Relaxed structures: P21/c MoO2(10-1) on P-4m2 AlGaAs2(100) [zincblende (110)]

4 cells of MoO2(10-1) on 5 of AlGaAs2(100), with [101] along [001]; the film is strained by +2.7% and +1.8% in the plane and −3.1% along its normal. The learned potential PET-MAD placed the film on the substrate, for up to three pairs of terminations. DFT then relaxed up to 6 Å on each side of the interface, with the rest of the substrate held and the rest of the film rigid, and the same atoms of each slab alone.

The strained slab of P21/c MoO2(10-1) alone (40 Mo and 80 O atoms), relaxed in r2SCAN+rVV10:
120
Lattice="0 5.6719 0 -19.9796 0 0 0 0 25.6" pbc="T T F"
O -16.47 5.621 6.797
O -11.476 5.621 6.797
O -6.48 5.621 6.797
O -1.486 5.621 6.797
O -15.6 2.914 7.211
O -10.604 2.914 7.212
O -5.61 2.914 7.212
O -0.614 2.914 7.212
Mo -16.337 1.366 8.013
Mo -11.342 1.366 8.014
Mo -6.347 1.366 8.014
Mo -1.352 1.366 8.014
Mo -16.262 4.385 8.245
Mo -11.268 4.385 8.245
Mo -6.273 4.384 8.245
Mo -1.278 4.385 8.245
O -17.412 2.879 8.93
O -12.417 2.879 8.931
O -7.422 2.879 8.931
O -2.427 2.879 8.931
O -17.427 0.098 9.161
O -12.432 0.098 9.161
O -7.437 0.098 9.161
O -2.442 0.098 9.162
O -19.936 1.44 9.316
O -14.942 1.44 9.316
O -9.946 1.44 9.316
O -4.952 1.44 9.316
O -19.799 4.401 9.433
O -14.805 4.402 9.433
O -9.81 4.401 9.433
O -4.815 4.401 9.433
Mo -18.849 2.759 10.402
Mo -13.854 2.759 10.402
Mo -8.86 2.759 10.402
Mo -3.865 2.759 10.402
Mo -18.882 0.279 10.531
Mo -13.887 0.279 10.531
Mo -8.892 0.279 10.531
Mo -3.897 0.279 10.531
O -17.9 4.317 11.394
O -12.906 4.317 11.394
O -7.91 4.317 11.394
O -2.916 4.317 11.394
O -17.775 1.586 11.57
O -12.78 1.586 11.57
O -7.786 1.586 11.57
O -2.791 1.586 11.57
O -15.288 2.934 11.671
O -10.294 2.934 11.671
O -5.299 2.934 11.671
O -0.304 2.934 11.671
O -15.397 0.184 11.836
O -10.402 0.184 11.836
O -5.407 0.184 11.836
O -0.412 0.184 11.836
Mo -16.402 4.234 12.71
Mo -11.407 4.234 12.71
Mo -6.412 4.234 12.71
Mo -1.417 4.234 12.71
Mo -16.309 1.742 12.885
Mo -11.314 1.742 12.885
Mo -6.319 1.742 12.885
Mo -1.324 1.742 12.885
O -17.299 0.115 13.78
O -12.304 0.115 13.78
O -7.309 0.115 13.78
O -2.314 0.115 13.78
O -17.394 3.036 13.95
O -12.399 3.036 13.95
O -7.404 3.036 13.95
O -2.409 3.036 13.95
O -19.921 4.388 14.029
O -14.926 4.388 14.029
O -9.931 4.388 14.029
O -4.937 4.388 14.029
O -19.796 1.647 14.193
O -14.801 1.647 14.193
O -9.806 1.647 14.193
O -4.811 1.647 14.193
Mo -18.814 0.029 15.053
Mo -13.82 0.029 15.053
Mo -8.825 0.029 15.053
Mo -3.83 0.029 15.053
Mo -18.867 3.198 15.184
Mo -13.872 3.198 15.184
Mo -8.877 3.198 15.184
Mo -3.882 3.198 15.184
O -17.885 1.555 16.162
O -12.89 1.555 16.162
O -7.895 1.555 16.162
O -2.901 1.555 16.162
O -17.808 4.512 16.307
O -12.813 4.512 16.307
O -7.818 4.512 16.307
O -2.823 4.512 16.307
O -15.258 0.186 16.457
O -10.263 0.186 16.457
O -5.268 0.186 16.457
O -0.273 0.186 16.457
O -15.298 3.068 16.631
O -10.303 3.068 16.631
O -5.308 3.068 16.631
O -0.314 3.068 16.631
Mo -16.445 1.558 17.365
Mo -11.451 1.558 17.365
Mo -6.456 1.558 17.365
Mo -1.461 1.558 17.365
Mo -16.378 4.609 17.518
Mo -11.384 4.609 17.518
Mo -6.389 4.609 17.518
Mo -1.394 4.609 17.518
O -16.956 3.037 18.482
O -11.961 3.037 18.482
O -6.966 3.037 18.482
O -1.971 3.037 18.482
O -16.391 0.312 18.821
O -11.396 0.312 18.821
O -6.401 0.312 18.821
O -1.406 0.312 18.821

The interface (30 Al, 60 As, 30 Ga, 40 Mo and 80 O atoms), relaxed in r2SCAN+rVV10:
240
Lattice="0 5.6719 0 -19.9796 0 0 0 0 50.4" pbc="T T F"
As -15.992 1.241 7.436
As -11.997 1.241 7.436
As -8.001 1.241 7.436
As -4.005 1.241 7.436
As -0.009 1.241 7.436
Al -17.99 2.427 8.093
Al -13.994 2.427 8.093
Al -9.998 2.427 8.093
Al -6.002 2.427 8.093
Al -2.006 2.427 8.093
Ga -15.984 0.022 9.583
Ga -11.988 0.022 9.583
Ga -7.992 0.022 9.583
Ga -3.996 0.022 9.583
Ga 0 0.022 9.583
As -17.983 4.26 9.675
As -13.987 4.26 9.675
As -9.991 4.26 9.675
As -5.995 4.26 9.675
As -1.999 4.26 9.675
As -15.986 1.405 11.65
As -11.991 1.405 11.65
As -7.995 1.405 11.65
As -3.999 1.405 11.65
As -0.003 1.405 11.65
Al -17.983 2.828 11.675
Al -13.988 2.828 11.675
Al -9.992 2.828 11.675
Al -5.996 2.828 11.675
Al -2 2.828 11.675
Ga -15.984 0 13.661
Ga -11.988 0 13.661
Ga -7.992 0 13.661
Ga -3.996 0 13.661
Ga 0 0 13.661
As -17.982 4.251 13.661
As -13.986 4.251 13.661
As -9.99 4.251 13.661
As -5.994 4.251 13.661
As -1.998 4.251 13.661
As -15.984 1.421 15.658
As -11.988 1.421 15.658
As -7.992 1.421 15.658
As -3.996 1.421 15.658
As 0 1.421 15.658
Al -17.982 2.836 15.658
Al -13.986 2.836 15.658
Al -9.99 2.836 15.658
Al -5.994 2.836 15.658
Al -1.998 2.836 15.658
Ga -15.984 0 17.657
Ga -11.988 0 17.657
Ga -7.992 0 17.657
Ga -3.996 0 17.657
Ga 0 0 17.657
As -17.982 4.251 17.657
As -13.986 4.251 17.657
As -9.99 4.251 17.657
As -5.994 4.251 17.657
As -1.998 4.251 17.657
As -15.984 1.421 19.654
As -11.988 1.421 19.654
As -7.992 1.421 19.654
As -3.996 1.421 19.654
As 0 1.421 19.654
Al -17.982 2.836 19.654
Al -13.986 2.836 19.654
Al -9.99 2.836 19.654
Al -5.994 2.836 19.654
Al -1.998 2.836 19.654
Ga -15.984 0 21.652
Ga -11.988 0 21.652
Ga -7.992 0 21.652
Ga -3.996 0 21.652
Ga 0 0 21.652
As -17.982 4.251 21.652
As -13.986 4.251 21.652
As -9.99 4.251 21.652
As -5.994 4.251 21.652
As -1.998 4.251 21.652
As -15.984 1.421 23.65
As -11.988 1.421 23.65
As -7.992 1.421 23.65
As -3.996 1.421 23.65
As 0 1.421 23.65
Al -17.982 2.836 23.65
Al -13.986 2.836 23.65
Al -9.99 2.836 23.65
Al -5.994 2.836 23.65
Al -1.998 2.836 23.65
Ga -3.974 5.58 25.519
As -1.952 4.241 25.623
As -6.008 4.28 25.589
Ga -8.026 5.658 25.593
Ga -15.964 0.013 25.705
Ga -11.972 0.024 25.682
As -17.957 4.207 25.713
As -13.967 4.234 25.728
As -9.988 4.228 25.689
Ga -19.928 5.659 25.661
As -4.014 1.454 27.385
As -7.92 1.458 27.525
Al -1.976 2.725 27.53
Al -5.975 2.837 27.527
As -0.018 1.348 27.71
As -15.968 1.441 27.74
As -11.885 1.502 27.664
Al -18.023 2.793 27.767
Al -13.935 2.839 27.812
Al -9.864 2.899 27.787
Ga -4.114 5.421 28.978
Ga -7.681 5.489 29.238
Ga -11.752 5.502 29.406
As -2.273 4.084 29.487
Ga -15.996 5.468 29.564
Ga -0.304 5.496 29.638
As -5.828 3.979 29.653
As -18.204 4.214 29.735
As -13.868 4.215 29.82
As -9.652 4.277 29.78
O -7.768 2.513 31.013
O -11.504 2.742 31.084
O -6.976 0.244 31.154
O -16.152 2.745 31.246
O -11.713 0.194 31.274
O -1.151 0.187 31.343
O -16.393 0.168 31.374
O -0.83 2.742 31.377
Mo -7.464 4.14 31.991
Mo -2.164 4.089 32.131
Mo -17.307 4.09 32.199
Mo -12.434 4.101 32.183
Mo -17.111 1.667 32.425
Mo -12.216 1.658 32.44
Mo -1.976 1.663 32.364
Mo -7.291 1.539 32.503
O -3.29 0.015 32.926
O -18.365 0.039 33.046
O -8.39 0.016 33.145
O -13.424 0.057 33.079
O -3.373 2.939 33.201
O -8.482 2.959 33.284
O -5.917 4.339 33.317
O -18.41 2.934 33.355
O -13.445 2.94 33.403
O -5.719 1.588 33.468
O -15.924 4.344 33.548
O -10.957 4.336 33.475
O -0.912 4.344 33.565
O -10.831 1.596 33.673
O -15.833 1.61 33.77
O -0.832 1.608 33.816
Mo -4.742 5.609 34.404
Mo -4.811 3.176 34.548
Mo -19.719 5.631 34.531
Mo -14.763 5.63 34.544
Mo -9.816 5.604 34.546
Mo -19.794 3.163 34.717
Mo -14.837 3.164 34.727
Mo -9.859 3.157 34.695
O -8.853 1.512 35.548
O -3.809 1.504 35.465
O -18.807 1.506 35.562
O -13.834 1.507 35.575
O -3.699 4.456 35.63
O -8.748 4.442 35.728
O -18.677 4.469 35.71
O -13.714 4.471 35.727
O -16.209 0.131 35.845
O -11.233 0.131 35.823
O -6.228 0.128 35.769
O -1.195 0.123 35.859
O -6.327 3.056 35.931
O -16.346 3.062 36.019
O -11.35 3.061 35.977
O -1.329 3.067 36.026
Mo -17.328 1.436 36.85
Mo -12.334 1.436 36.85
Mo -7.339 1.436 36.85
Mo -2.344 1.436 36.85
Mo -17.235 4.615 37.026
Mo -12.241 4.615 37.026
Mo -7.246 4.615 37.026
Mo -2.251 4.615 37.026
O -18.226 2.988 37.92
O -13.231 2.988 37.92
O -8.236 2.988 37.92
O -3.241 2.988 37.92
O -18.321 0.237 38.09
O -13.326 0.237 38.09
O -8.331 0.237 38.09
O -3.336 0.237 38.09
O -15.853 1.59 38.169
O -10.858 1.59 38.169
O -5.863 1.59 38.169
O -0.869 1.59 38.169
O -15.728 4.521 38.334
O -10.733 4.521 38.334
O -5.738 4.521 38.334
O -0.743 4.521 38.334
Mo -19.741 2.903 39.194
Mo -14.746 2.903 39.194
Mo -9.752 2.903 39.194
Mo -4.757 2.903 39.194
Mo -19.794 0.4 39.324
Mo -14.799 0.4 39.324
Mo -9.804 0.4 39.324
Mo -4.809 0.4 39.324
O -18.812 4.429 40.302
O -13.817 4.429 40.302
O -8.822 4.429 40.302
O -3.827 4.429 40.302
O -18.734 1.714 40.447
O -13.739 1.714 40.447
O -8.745 1.714 40.447
O -3.75 1.714 40.447
O -16.184 3.06 40.597
O -11.19 3.06 40.597
O -6.195 3.06 40.597
O -1.2 3.06 40.597
O -16.225 0.27 40.771
O -11.23 0.27 40.771
O -6.235 0.27 40.771
O -1.24 0.27 40.771
Mo -17.372 4.432 41.506
Mo -12.377 4.432 41.506
Mo -7.382 4.432 41.506
Mo -2.388 4.432 41.506
Mo -17.305 1.811 41.658
Mo -12.31 1.811 41.658
Mo -7.315 1.811 41.658
Mo -2.321 1.811 41.658
O -17.883 0.239 42.623
O -12.888 0.239 42.623
O -7.893 0.239 42.623
O -2.898 0.239 42.623
O -17.317 3.186 42.961
O -12.323 3.186 42.961
O -7.328 3.186 42.961
O -2.333 3.186 42.961
